Relaxed structures from a DFT study of interstitial H near the interface of SiO2 on Si(110)

They can include metastable forms and reference structures, such as a clean host or a free molecule. Learned potentials proposed many of the starting structures, and made any amorphous part.

A periodic cell (H7O73Si152, charge -1), relaxed in r2SCAN:
232
Lattice="10.8886 0 0 0 11.5491 0 -0.1241 0.8352 31.0585" pbc="T T T"
Si 1.527 4.098 0.533
Si 1.505 0.316 0.613
Si 7.933 2.157 0.622
Si 7.964 6.08 0.642
Si 2.871 6.047 0.681
Si 1.44 7.898 0.673
Si 2.729 9.868 0.705
Si 6.633 0.208 0.83
Si 2.911 2.2 0.765
Si 6.676 4.131 0.846
Si 8.076 9.925 0.807
Si 6.692 8.035 0.859
Si 9.507 2.197 2.425
Si 0.035 4.113 2.432
Si 9.524 6.037 2.45
Si 0.019 0.296 2.491
Si -0.001 7.956 2.551
Si 9.546 9.906 2.621
Si 4.074 6.039 2.697
Si 3.997 9.882 2.693
Si 5.351 0.247 2.759
Si 4.054 2.204 2.787
Si 5.404 4.117 2.779
Si 5.387 7.992 2.775
Si 8.188 2.192 4.44
Si 1.297 0.278 4.508
Si 1.291 4.123 4.475
Si 8.192 6.036 4.458
Si 1.301 7.96 4.532
Si 6.82 0.268 4.573
Si 2.642 2.202 4.619
Si 6.837 4.116 4.595
Si 2.658 6.04 4.557
Si 6.832 7.966 4.599
Si 2.64 9.893 4.58
Si 8.184 9.896 4.556
Si 9.499 2.193 6.408
Si 10.853 4.121 6.428
Si 9.496 6.044 6.431
Si 5.429 0.271 6.479
Si 10.857 0.272 6.456
Si 4.061 2.199 6.497
Si 5.439 4.118 6.492
Si 4.061 6.037 6.461
Si 5.43 7.964 6.492
Si 10.854 7.963 6.471
Si 4.061 9.892 6.47
Si 9.508 9.894 6.491
Si 8.137 2.197 8.34
Si 1.349 0.265 8.379
Si 6.777 0.269 8.404
Si 2.704 2.194 8.412
Si 1.337 4.117 8.361
Si 6.772 4.12 8.421
Si 2.704 6.042 8.386
Si 8.134 6.045 8.365
Si 1.344 7.965 8.386
Si 6.774 7.97 8.423
Si 2.707 9.886 8.399
Si 8.138 9.893 8.404
Si 9.512 2.174 10.249
Si 4.06 2.197 10.333
Si -0.028 4.118 10.288
Si 4.065 6.052 10.308
Si 9.506 6.051 10.283
Si -0.01 7.968 10.321
Si 4.043 9.89 10.343
Si 9.515 9.889 10.316
Si -0.009 11.81 10.308
Si 5.404 11.808 10.318
Si 5.42 4.128 10.35
Si 5.421 7.977 10.351
Si 8.113 2.145 12.127
Si 2.681 2.186 12.236
Si 1.36 4.135 12.205
Si 8.157 6.038 12.214
Si 2.707 6.063 12.224
Si 8.169 9.878 12.248
Si 6.782 11.772 12.214
Si 6.818 4.101 12.258
Si 1.336 7.984 12.27
Si 6.798 7.968 12.274
Si 2.682 9.917 12.278
Si 1.296 11.828 12.281
H 8.354 3.853 14.03
Si 4.072 2.177 14.131
Si 9.322 2.475 14.099
Si 0.039 4.168 14.139
Si 4.093 6.056 14.134
Si 9.517 6.06 14.129
Si 5.426 11.815 14.147
Si 10.769 0.408 14.173
Si 5.424 4.098 14.157
Si -0.035 7.999 14.199
Si 5.422 7.987 14.207
Si 4.04 9.9 14.222
Si 9.527 9.943 14.175
Si 1.499 4.109 15.974
Si 8.075 6.031 15.988
Si 2.736 6.077 16.041
Si 8.087 9.892 16.047
Si 2.775 2.147 16.077
Si 8.172 2.174 16.098
Si 6.773 4.082 16.083
Si 6.779 11.827 16.076
Si 1.301 11.853 16.072
Si 1.309 7.974 16.152
Si 6.717 7.974 16.189
Si 2.664 9.911 16.174
Si 9.504 5.937 17.808
Si 0.175 4.185 17.851
Si 4.116 2.172 18.024
Si 9.637 2.313 17.952
Si 5.443 4.11 18.029
Si 4.03 5.99 17.99
Si 10.688 7.96 18.006
Si 9.423 9.962 17.952
Si -0.034 11.816 18.035
Si 5.448 11.786 18.012
Si 5.294 7.936 18.154
Si 3.986 9.964 18.162
O 8.604 5.513 19.14
H 3.201 2.16 19.208
O 8.635 2.761 19.196
O 0.99 4.333 19.303
O 3.065 5.981 19.33
O 6.421 11.701 19.349
O 6.38 4.119 19.404
O 8.539 10.089 19.353
O 0.865 11.592 19.406
O 6.111 7.675 19.592
O 3.127 10.248 19.562
Si 7.964 4.141 19.72
Si 1.884 5.337 20.211
Si 0.266 7.919 20.294
Si 7.439 10.843 20.254
Si 1.765 10.643 20.36
O 1.003 6.554 20.812
O 1.044 9.26 20.787
H 9.825 7.946 20.936
Si 6.121 8.185 21.115
O 6.68 9.702 21.123
O 8.262 4.154 21.288
O 8.1 11.884 21.306
O 2.501 4.515 21.454
O 1.965 11.455 21.74
O 4.636 8.222 21.786
O 6.983 7.202 22.101
O 3.108 2.102 22.375
O 4.959 3.989 22.365
Si 3.362 3.694 22.514
Si 8.733 4.607 22.738
Si 7.71 0.836 22.79
O 6.617 2.018 22.79
O 9.198 6.166 22.827
Si 2.094 0.976 22.937
O 9.979 3.722 23.238
Si 8.103 7.275 23.283
O 0.719 1.689 23.423
Si 6.093 3.419 23.387
Si 4.452 8.339 23.388
O 8.422 8.869 23.453
O 9.039 1.28 23.569
O 7.382 4.373 23.629
O 7.024 11.174 23.582
O 3.204 9.274 23.764
Si 10.223 2.293 23.961
O 2.937 4.061 24.048
O 4.131 6.863 24
O 5.82 8.932 24.041
Si 7.232 9.717 24.197
O 2.69 11.776 24.252
H 0.38 9.201 24.556
O 0.786 10.067 24.617
O 5.343 3.27 24.829
O 7.821 6.856 24.848
Si 2.386 10.264 24.751
Si 3.894 3.799 25.337
Si 3.613 6.697 25.529
O 10.14 2.542 25.571
O 2.008 6.963 25.622
O 7.601 9.922 25.76
O 10.292 7.166 25.91
O 9.083 4.89 26.127
O 3.999 5.232 26.098
Si 8.813 6.484 26.076
H 6.695 0.711 26.29
O 3.253 2.681 26.297
O 2.862 10.02 26.288
O 4.371 7.843 26.37
Si 9.471 3.441 26.738
Si 0.813 7.031 26.706
Si 6.778 10.887 26.785
O 5.308 10.281 26.961
Si 4.072 9.276 27.063
O 8.131 2.8 27.398
O 8.144 7.044 27.433
O 1.371 1.298 27.572
O 0.888 5.74 27.648
Si 2.649 2.269 27.724
O 1.027 8.289 27.685
O 10.478 3.579 28.003
O 7.482 10.858 28.24
O 9.865 12.016 28.348
O 2.18 3.617 28.5
O 9.695 9.414 28.494
O 3.742 1.471 28.616
Si 0.801 4.457 28.603
O 3.857 8.899 28.625
O 7.372 4.952 28.697
Si 0.543 12.113 28.748
O 5.926 2.834 28.84
Si 7.448 3.353 28.763
Si 7.415 6.55 28.782
O 5.906 7.142 28.856
Si 0.368 9.169 28.851
O 1.119 10.605 28.913
Si 8.938 10.792 28.887
Si 4.759 7.994 29.63
Si 4.806 2.047 29.688
O 8.299 2.91 30.081
O 0.566 4.875 30.147
O 8.294 6.978 30.088
O 0.676 1.324 30.173
O 0.483 8.499 30.313
O 3.761 6.994 30.425
O 5.534 0.883 30.539
O 8.863 10.87 30.494
O 5.519 8.994 30.643
H 3.541 10.703 30.616
O 4.008 3.026 30.698
H 5.598 5.029 30.768

A periodic cell (H7O73Si152, charge -1), relaxed in r2SCAN:
232
Lattice="10.8886 0 0 0 11.5491 0 -0.1241 0.8352 31.0585" pbc="T T T"
Si 1.52 4.1 0.527
Si 1.501 0.319 0.611
Si 7.928 2.16 0.621
Si 7.96 6.083 0.637
Si 2.865 6.049 0.678
Si 1.435 7.901 0.672
Si 2.724 9.871 0.704
Si 6.629 0.21 0.83
Si 2.907 2.203 0.762
Si 6.672 4.134 0.844
Si 8.072 9.927 0.806
Si 6.688 8.037 0.857
Si 9.501 2.2 2.428
Si 0.03 4.116 2.428
Si 9.518 6.04 2.447
Si 0.013 0.299 2.49
Si -0.006 7.958 2.55
Si 9.541 9.909 2.62
Si 4.069 6.041 2.696
Si 3.993 9.885 2.691
Si 5.347 0.25 2.76
Si 4.05 2.208 2.785
Si 5.4 4.12 2.779
Si 5.383 7.994 2.773
Si 8.183 2.195 4.446
Si 1.292 0.281 4.505
Si 1.285 4.126 4.469
Si 8.187 6.04 4.456
Si 1.296 7.963 4.532
Si 6.815 0.27 4.576
Si 2.636 2.205 4.615
Si 6.832 4.12 4.597
Si 2.653 6.043 4.557
Si 6.826 7.969 4.598
Si 2.636 9.896 4.578
Si 8.18 9.899 4.556
Si 9.496 2.194 6.416
Si 10.849 4.123 6.421
Si 9.493 6.046 6.427
Si 5.422 0.274 6.481
Si 10.853 0.273 6.453
Si 4.053 2.201 6.494
Si 5.43 4.12 6.491
Si 4.053 6.04 6.462
Si 5.423 7.967 6.492
Si 10.853 7.965 6.473
Si 4.052 9.896 6.471
Si 9.504 9.895 6.491
Si 1.339 0.27 8.379
Si 6.769 0.27 8.407
Si 2.697 2.198 8.411
Si 8.133 2.195 8.351
Si 1.329 4.12 8.355
Si 6.772 4.119 8.414
Si 2.701 6.041 8.391
Si 8.13 6.046 8.36
Si 1.339 7.965 8.394
Si 6.77 7.969 8.421
Si 2.701 9.892 8.405
Si 8.13 9.894 8.402
Si 4.049 2.192 10.336
Si 9.497 2.193 10.274
Si -0.029 4.122 10.283
Si 5.414 4.118 10.338
Si 4.058 6.048 10.32
Si 9.495 6.045 10.284
Si -0.027 7.967 10.322
Si 5.42 7.97 10.35
Si 4.053 9.887 10.337
Si 9.499 9.889 10.318
Si -0.029 11.815 10.304
Si 5.408 11.814 10.329
Si 2.668 2.199 12.237
Si 8.128 2.174 12.194
Si 1.319 4.136 12.219
Si 2.691 6.051 12.231
Si 8.14 6.052 12.216
Si 8.148 9.892 12.247
Si 1.337 11.803 12.229
Si 6.767 11.801 12.247
Si 6.784 4.119 12.252
Si 1.323 7.971 12.265
Si 6.776 7.978 12.283
Si 2.696 9.887 12.266
Si 4.063 2.169 14.128
Si 9.546 2.156 14.056
Si -0.052 4.108 14.147
Si 9.485 6.042 14.141
Si 4.069 6.068 14.143
Si 5.391 4.109 14.16
Si -0.04 7.96 14.2
Si 5.402 7.998 14.218
Si 4.031 9.91 14.222
Si 9.485 9.877 14.189
Si -0.019 11.781 14.156
Si 5.429 11.818 14.19
Si 8.392 2.466 16.042
H 9.394 3.883 15.997
Si 1.433 4.095 15.963
Si 2.701 6.049 16.046
Si 8.051 6.077 16.006
Si 6.849 0.435 16.053
Si 2.756 2.164 16.067
Si 6.733 4.142 16.077
Si 8.044 9.969 16.057
Si 1.311 11.842 16.111
Si 1.29 7.959 16.168
Si 6.714 8.027 16.188
Si 2.662 9.893 16.18
Si 9.487 5.915 17.816
Si 0.165 4.178 17.884
Si 9.406 9.954 17.95
Si 4.101 2.157 18.01
Si 9.657 2.306 18.003
Si 5.411 4.101 18.026
Si 4.022 5.999 17.986
Si 10.663 7.952 18.018
Si 5.476 11.794 17.956
Si 5.292 7.949 18.138
Si -0.049 11.799 18.064
Si 4.005 9.978 18.156
O 8.564 5.493 19.134
H 3.189 2.146 19.195
O 8.598 2.732 19.208
O 1.053 4.351 19.293
O 6.42 11.701 19.318
O 6.349 4.096 19.398
O 3.096 6.027 19.353
O 8.526 10.073 19.355
O 0.883 11.575 19.41
O 6.095 7.672 19.583
O 3.158 10.264 19.564
Si 7.932 4.12 19.72
Si 1.913 5.359 20.218
Si 7.421 10.844 20.239
Si 0.279 7.926 20.3
Si 1.793 10.639 20.364
O 1.008 6.559 20.817
O 1.083 9.252 20.792
H 9.845 7.969 20.957
Si 6.108 8.185 21.104
O 6.654 9.708 21.11
O 8.23 4.147 21.29
O 8.08 11.883 21.295
O 2.527 4.539 21.464
O 1.983 11.457 21.744
O 4.627 8.214 21.785
O 6.979 7.207 22.089
O 3.112 2.113 22.376
O 4.972 3.993 22.379
Si 3.373 3.704 22.521
Si 8.727 4.6 22.731
Si 7.707 0.83 22.784
O 6.615 2.012 22.804
O 9.19 6.16 22.815
Si 2.103 0.982 22.937
O 9.98 3.716 23.218
Si 8.099 7.273 23.271
O 0.726 1.689 23.423
Si 6.099 3.415 23.402
Si 4.45 8.336 23.387
O 8.422 8.865 23.445
O 9.046 1.271 23.55
O 7.392 4.364 23.644
O 7.028 11.169 23.583
O 3.205 9.275 23.766
Si 10.223 2.29 23.949
O 4.128 6.862 24.003
O 5.819 8.928 24.037
O 2.944 4.064 24.055
Si 7.232 9.711 24.194
O 2.701 11.784 24.254
H 0.392 9.211 24.486
O 0.789 10.074 24.614
Si 2.39 10.271 24.748
O 5.348 3.271 24.844
O 7.819 6.856 24.838
Si 3.898 3.801 25.345
Si 3.61 6.698 25.532
O 10.129 2.543 25.559
O 2.005 6.962 25.623
O 7.599 9.912 25.758
O 10.287 7.166 25.91
O 9.078 4.891 26.125
O 4 5.235 26.106
Si 8.807 6.485 26.069
H 6.701 0.706 26.281
O 3.254 2.683 26.303
O 2.86 10.027 26.287
O 4.365 7.846 26.372
Si 9.466 3.441 26.73
Si 0.808 7.034 26.704
Si 6.778 10.883 26.779
O 5.306 10.283 26.959
Si 4.068 9.281 27.061
O 8.129 2.801 27.397
O 8.134 7.044 27.426
O 1.367 1.298 27.572
O 0.883 5.744 27.649
Si 2.645 2.271 27.726
O 1.024 8.29 27.684
O 10.476 3.578 27.994
O 7.479 10.857 28.237
O 9.862 12.017 28.347
O 2.174 3.617 28.503
O 9.691 9.414 28.494
O 3.736 1.472 28.621
Si 0.795 4.457 28.6
O 3.853 8.905 28.625
O 7.366 4.953 28.698
Si 0.539 12.114 28.747
O 5.924 2.833 28.842
Si 7.446 3.354 28.761
Si 7.409 6.552 28.777
Si 0.365 9.17 28.85
O 5.901 7.144 28.856
O 1.115 10.607 28.915
Si 8.934 10.793 28.885
Si 4.754 7.997 29.627
Si 4.803 2.049 29.689
O 8.297 2.913 30.082
O 0.557 4.874 30.144
O 8.288 6.981 30.083
O 0.67 1.326 30.173
O 0.479 8.5 30.313
O 3.755 6.998 30.424
O 5.529 0.884 30.543
O 8.858 10.872 30.492
O 5.513 8.996 30.642
H 3.536 10.705 30.616
O 4.006 3.029 30.699
H 5.59 5.032 30.77

A periodic cell (H7O73Si152, charge -1), relaxed in r2SCAN:
232
Lattice="10.8886 0 0 0 11.5491 0 -0.1241 0.8352 31.0585" pbc="T T T"
Si 1.523 4.101 0.527
Si 1.504 0.32 0.609
Si 7.927 2.161 0.626
Si 7.96 6.084 0.632
Si 2.868 6.05 0.678
Si 1.438 7.902 0.668
Si 2.726 9.871 0.704
Si 6.63 0.21 0.835
Si 2.908 2.204 0.764
Si 6.671 4.136 0.844
Si 8.074 9.929 0.803
Si 6.69 8.039 0.853
Si 9.502 2.202 2.431
Si 0.03 4.117 2.429
Si 9.517 6.041 2.444
Si 0.013 0.3 2.488
Si -0.006 7.959 2.546
Si 9.541 9.91 2.618
Si 4.069 6.044 2.697
Si 3.992 9.886 2.693
Si 5.345 0.252 2.763
Si 4.049 2.21 2.788
Si 5.399 4.122 2.779
Si 5.383 7.996 2.771
Si 8.182 2.197 4.449
Si 1.289 0.283 4.505
Si 1.282 4.128 4.473
Si 8.186 6.043 4.455
Si 1.293 7.965 4.53
Si 6.813 0.272 4.577
Si 2.633 2.207 4.617
Si 6.831 4.122 4.596
Si 2.651 6.045 4.556
Si 6.825 7.971 4.597
Si 2.633 9.898 4.579
Si 8.179 9.901 4.555
Si 9.492 2.196 6.42
Si 10.844 4.126 6.427
Si 9.489 6.05 6.429
Si 5.418 0.277 6.48
Si 10.85 0.276 6.456
Si 4.05 2.204 6.495
Si 5.427 4.123 6.489
Si 4.051 6.043 6.461
Si 5.42 7.97 6.49
Si 10.849 7.969 6.472
Si 4.048 9.898 6.471
Si 9.499 9.898 6.492
Si 1.335 0.274 8.382
Si 6.761 0.275 8.408
Si 2.695 2.201 8.412
Si 8.128 2.198 8.356
Si 1.328 4.123 8.36
Si 6.765 4.122 8.414
Si 2.697 6.045 8.389
Si 8.122 6.05 8.362
Si 1.336 7.97 8.392
Si 6.759 7.972 8.423
Si 2.699 9.897 8.407
Si 8.122 9.898 8.403
Si 4.041 2.198 10.342
Si 9.488 2.196 10.281
Si -0.038 4.123 10.286
Si 5.407 4.122 10.337
Si 4.045 6.047 10.322
Si 9.492 6.048 10.281
Si -0.034 7.973 10.317
Si 4.043 9.896 10.347
Si 9.498 9.898 10.313
Si -0.032 11.823 10.308
Si 5.405 11.822 10.334
Si 5.407 7.973 10.354
Si 2.658 2.195 12.248
Si 8.149 2.194 12.223
Si 1.304 4.129 12.229
Si 6.78 4.118 12.245
Si 8.138 6.048 12.211
Si 2.671 6.054 12.233
Si 8.149 9.897 12.241
Si 6.783 11.817 12.24
Si 1.311 7.975 12.261
Si 6.787 7.979 12.269
Si 2.676 9.895 12.274
Si 1.304 11.812 12.258
Si 4.051 2.184 14.141
Si 5.378 4.128 14.143
Si 4.066 6.085 14.13
Si 9.49 6.054 14.137
Si 5.391 11.812 14.141
Si 9.49 2.187 14.167
Si -0.043 4.113 14.165
Si -0.033 7.972 14.209
Si 5.421 7.995 14.199
Si 4.033 9.887 14.21
Si 9.492 9.893 14.178
Si -0.035 11.818 14.204
Si 8.106 2.205 16.049
Si 1.455 4.111 15.986
Si 8.064 6.046 16.008
Si 2.719 6.061 16.036
Si 2.752 2.163 16.084
Si 6.726 4.108 16.052
Si 8.069 9.918 16.061
Si 1.317 11.846 16.144
Si 6.731 11.848 16.06
Si 1.313 7.965 16.166
Si 6.708 7.993 16.187
Si 2.678 9.895 16.161
H 10.655 2.107 16.351
Si 9.725 2.332 17.763
Si 9.515 5.949 17.824
Si 0.195 4.213 17.895
Si 4.106 2.187 18.025
Si 5.446 4.114 18.038
Si 4.028 5.996 17.985
Si 10.678 7.981 18.009
Si 9.43 9.988 17.952
Si 5.424 11.79 18.017
Si 5.285 7.945 18.15
Si -0.032 11.843 18.063
Si 3.972 9.959 18.162
O 8.666 2.772 19.051
O 8.607 5.527 19.148
H 3.192 2.189 19.209
O 1.004 4.381 19.343
O 3.086 6.007 19.341
O 8.525 10.095 19.341
O 6.4 11.701 19.346
O 6.408 4.113 19.385
O 3.082 10.241 19.544
O 0.814 11.597 19.468
O 6.105 7.671 19.582
Si 8.009 4.1 19.667
Si 1.905 5.378 20.238
Si 7.429 10.848 20.246
Si 0.26 7.935 20.303
Si 1.745 10.647 20.38
O 1.027 6.597 20.836
O 1.02 9.273 20.83
H 9.81 7.943 20.927
Si 6.119 8.182 21.105
O 6.678 9.699 21.114
O 8.321 4.077 21.243
O 8.089 11.887 21.296
O 2.521 4.559 21.481
O 4.636 8.22 21.78
O 1.994 11.447 21.761
O 6.977 7.194 22.087
O 3.099 2.12 22.368
O 4.967 3.986 22.364
Si 3.37 3.707 22.523
Si 8.755 4.58 22.688
Si 7.711 0.829 22.785
O 6.601 1.995 22.802
O 9.198 6.147 22.777
Si 2.108 0.983 22.945
O 10.002 3.724 23.24
Si 8.109 7.25 23.259
O 0.726 1.675 23.439
Si 6.103 3.413 23.379
Si 4.461 8.336 23.384
O 8.435 8.843 23.44
O 9.042 1.287 23.553
O 7.401 4.359 23.58
O 7.051 11.156 23.582
O 3.22 9.28 23.763
Si 10.228 2.292 23.959
O 4.133 6.863 23.998
O 5.833 8.922 24.034
O 2.954 4.061 24.062
H 0.451 9.257 24.225
Si 7.25 9.696 24.19
O 2.721 11.792 24.26
O 0.81 10.043 24.641
Si 2.408 10.276 24.748
O 5.369 3.29 24.834
O 7.829 6.828 24.823
Si 3.918 3.806 25.346
Si 3.614 6.699 25.527
O 10.136 2.53 25.571
O 2.01 6.956 25.615
O 7.612 9.897 25.756
O 10.287 7.145 25.907
O 9.069 4.874 26.128
O 4.013 5.24 26.105
Si 8.808 6.468 26.064
O 3.284 2.685 26.307
O 2.875 10.043 26.29
H 6.713 12.243 26.261
O 4.366 7.851 26.366
Si 9.47 3.431 26.737
Si 0.81 7.034 26.694
Si 6.792 10.875 26.77
O 5.323 10.274 26.963
Si 4.076 9.283 27.06
O 8.135 2.788 27.409
O 8.128 7.035 27.416
O 1.379 1.302 27.566
O 0.892 5.748 27.648
Si 2.657 2.274 27.724
O 1.026 8.292 27.673
O 10.482 3.579 27.998
O 7.491 10.864 28.23
O 9.874 12.019 28.345
O 2.183 3.621 28.498
O 9.697 9.416 28.496
O 3.739 1.471 28.626
Si 0.804 4.461 28.596
O 3.856 8.903 28.623
O 7.371 4.948 28.701
Si 0.552 12.116 28.741
O 5.928 2.831 28.849
Si 7.451 3.349 28.768
Si 7.41 6.548 28.772
Si 0.374 9.171 28.841
O 5.901 7.139 28.854
O 1.125 10.607 28.908
Si 8.943 10.798 28.882
Si 4.756 7.996 29.624
Si 4.806 2.047 29.694
O 8.301 2.912 30.09
O 0.566 4.876 30.143
O 8.288 6.981 30.078
O 0.682 1.326 30.168
O 0.489 8.501 30.305
O 3.758 6.999 30.425
O 5.529 0.882 30.549
O 8.86 10.88 30.49
O 5.516 8.996 30.638
H 3.541 10.705 30.618
O 4.009 3.029 30.703
H 5.589 5.03 30.77

A periodic cell (H7O73Si152, charge -1), relaxed in r2SCAN:
232
Lattice="10.8886 0 0 0 11.5491 0 -0.1241 0.8352 31.0585" pbc="T T T"
Si 1.51 4.101 0.515
Si 1.489 0.322 0.602
Si 7.915 2.163 0.606
Si 7.944 6.083 0.623
Si 2.853 6.053 0.666
Si 1.422 7.903 0.667
Si 2.71 9.873 0.699
Si 6.62 0.21 0.822
Si 2.898 2.205 0.751
Si 6.655 4.135 0.834
Si 6.675 8.039 0.848
Si 8.062 9.927 0.798
Si 9.487 2.202 2.415
Si 0.017 4.117 2.419
Si 9.502 6.039 2.436
Si -0.001 0.3 2.48
Si 10.867 7.958 2.543
Si 9.528 9.91 2.614
Si 4.053 6.04 2.688
Si 3.978 9.885 2.686
Si 5.333 0.25 2.75
Si 4.035 2.207 2.777
Si 5.385 4.119 2.77
Si 5.367 7.993 2.765
Si 8.166 2.194 4.434
Si 8.17 6.039 4.448
Si 1.274 0.28 4.498
Si 1.268 4.125 4.465
Si 1.278 7.961 4.526
Si 8.162 9.898 4.548
Si 6.797 0.269 4.568
Si 2.618 2.204 4.608
Si 6.814 4.119 4.59
Si 2.636 6.041 4.551
Si 6.808 7.968 4.592
Si 2.618 9.895 4.573
Si 10.833 0.27 6.446
Si 9.475 2.192 6.403
Si 10.828 4.122 6.417
Si 9.473 6.045 6.422
Si 5.401 0.272 6.471
Si 4.032 2.199 6.488
Si 5.409 4.119 6.484
Si 4.032 6.039 6.461
Si 5.403 7.965 6.487
Si 10.833 7.963 6.467
Si 4.03 9.893 6.468
Si 9.482 9.892 6.485
Si 8.109 2.192 8.335
Si 1.316 0.266 8.373
Si 6.746 0.266 8.398
Si 2.674 2.195 8.404
Si 1.308 4.118 8.353
Si 6.749 4.118 8.408
Si 2.677 6.04 8.392
Si 8.107 6.045 8.356
Si 1.315 7.963 8.391
Si 6.742 7.966 8.421
Si 2.678 9.889 8.404
Si 8.107 9.89 8.397
Si 4.027 2.192 10.328
Si 9.473 2.188 10.253
Si 5.385 4.12 10.33
Si 10.834 4.12 10.282
Si 4.022 6.042 10.331
Si 9.469 6.043 10.282
Si 10.839 7.963 10.322
Si 4.022 9.885 10.347
Si 9.476 9.887 10.312
Si 5.382 11.81 10.318
Si 10.839 11.812 10.299
Si 5.388 7.965 10.353
Si 2.654 2.192 12.236
Si 8.094 2.187 12.161
Si 1.298 4.119 12.22
Si 6.745 4.122 12.247
Si 8.112 6.045 12.212
Si 8.12 9.883 12.239
Si 1.303 11.81 12.239
Si 6.745 11.798 12.231
Si 2.667 6.044 12.261
Si 1.298 7.964 12.268
Si 6.746 7.969 12.284
Si 2.663 9.883 12.284
Si 4.026 2.18 14.144
Si 9.458 2.182 14.051
Si 10.822 4.1 14.136
Si 9.48 6.041 14.124
Si 5.352 11.797 14.137
Si 5.37 4.115 14.172
Si 4.023 6.057 14.201
Si -0.052 7.968 14.21
Si 5.392 7.973 14.236
Si 3.991 9.875 14.25
Si 9.482 9.894 14.161
Si -0.055 11.822 14.162
Si 8.082 2.168 15.93
Si 1.329 4.073 16.03
Si 8.116 6.014 16.026
Si 6.719 11.815 16.03
Si 2.693 2.159 16.063
Si 6.747 4.102 16.077
Si 2.628 6.029 16.109
Si 8.097 9.922 16.059
Si 1.24 11.848 16.134
Si 1.259 7.964 16.192
Si 6.775 7.977 16.169
Si 2.613 9.909 16.207
H 9.142 2.046 16.975
Si 9.522 5.875 17.891
Si 4.059 2.179 17.997
Si 5.382 4.116 18.021
Si 4.05 6.053 17.997
Si 10.636 7.974 18.041
Si 9.427 10.036 17.982
Si 5.414 11.807 17.99
Si 0.228 4.106 18.089
Si 5.36 7.96 18.094
Si -0.045 11.929 18.145
Si 4.015 9.945 18.157
O 8.474 2.819 19.06
O 1.44 4.604 19.111
O 8.474 5.561 19.143
H 3.172 2.163 19.199
O 1.13 11.451 19.223
Si 10.103 2.348 19.33
O 8.476 10.094 19.343
O 6.374 11.722 19.331
O 6.263 4.152 19.424
O 3.362 6.23 19.498
O 6.12 7.699 19.559
O 3.294 10.13 19.65
Si 7.855 4.165 19.704
Si 2.117 5.513 20.24
Si 7.385 10.86 20.244
Si 0.312 7.957 20.315
Si 1.896 10.609 20.346
O 1.105 6.625 20.826
O 1.093 9.289 20.816
H 9.889 7.958 20.992
Si 6.111 8.185 21.09
O 6.63 9.719 21.117
O 8.198 4.154 21.273
O 8.045 11.902 21.291
O 2.616 4.621 21.483
O 2.035 11.494 21.691
O 4.638 8.181 21.783
O 7.003 7.21 22.061
O 3.125 2.156 22.352
O 5.017 4.005 22.412
Si 3.416 3.735 22.533
Si 8.741 4.591 22.706
Si 7.716 0.826 22.797
O 9.206 6.152 22.795
Si 2.132 1.005 22.901
O 6.622 2.003 22.857
O 9.996 3.707 23.182
Si 8.117 7.266 23.248
O 0.754 1.685 23.423
Si 6.13 3.419 23.44
Si 4.465 8.32 23.382
O 8.442 8.858 23.435
O 9.073 1.255 23.536
O 7.051 11.155 23.592
O 7.433 4.354 23.66
O 3.225 9.27 23.754
Si 10.243 2.287 23.921
O 4.134 6.853 24.01
O 5.838 8.911 24.028
O 2.973 4.072 24.068
Si 7.25 9.693 24.191
O 2.745 11.793 24.207
H 0.421 9.243 24.395
O 0.813 10.099 24.577
Si 2.414 10.289 24.715
O 7.826 6.852 24.816
O 5.376 3.295 24.884
Si 3.915 3.813 25.365
O 10.132 2.552 25.534
Si 3.608 6.702 25.536
O 2.002 6.962 25.617
O 7.607 9.887 25.76
O 10.282 7.171 25.91
O 9.079 4.896 26.12
O 3.998 5.246 26.13
Si 8.803 6.487 26.056
O 3.263 2.688 26.309
O 2.863 10.05 26.264
H 6.734 12.246 26.262
O 4.357 7.86 26.367
Si 9.467 3.441 26.709
Si 0.805 7.038 26.698
Si 6.788 10.874 26.766
O 5.308 10.295 26.94
Si 4.064 9.3 27.045
O 8.128 2.804 27.382
O 8.116 7.043 27.41
O 1.36 1.302 27.565
O 0.88 5.749 27.647
Si 2.639 2.272 27.724
O 1.027 8.295 27.677
O 10.475 3.576 27.977
O 7.473 10.848 28.233
O 9.854 12.015 28.34
O 2.168 3.618 28.503
O 9.688 9.411 28.488
O 3.722 1.467 28.623
Si 0.787 4.458 28.589
O 3.849 8.928 28.612
Si 7.438 3.354 28.743
O 7.343 4.953 28.684
Si 0.531 12.116 28.738
O 5.919 2.823 28.829
Si 7.392 6.552 28.76
O 5.886 7.151 28.846
Si 0.363 9.172 28.841
O 1.11 10.61 28.91
Si 8.929 10.789 28.879
Si 4.741 8.011 29.613
Si 4.797 2.045 29.682
O 8.287 2.92 30.069
O 0.543 4.872 30.136
O 8.272 6.978 30.07
O 0.659 1.328 30.165
O 0.473 8.502 30.305
O 3.738 7.014 30.41
O 5.52 0.88 30.536
O 8.852 10.869 30.487
O 5.502 9.003 30.634
H 3.525 10.705 30.613
O 4.005 3.028 30.695
H 5.572 5.036 30.761
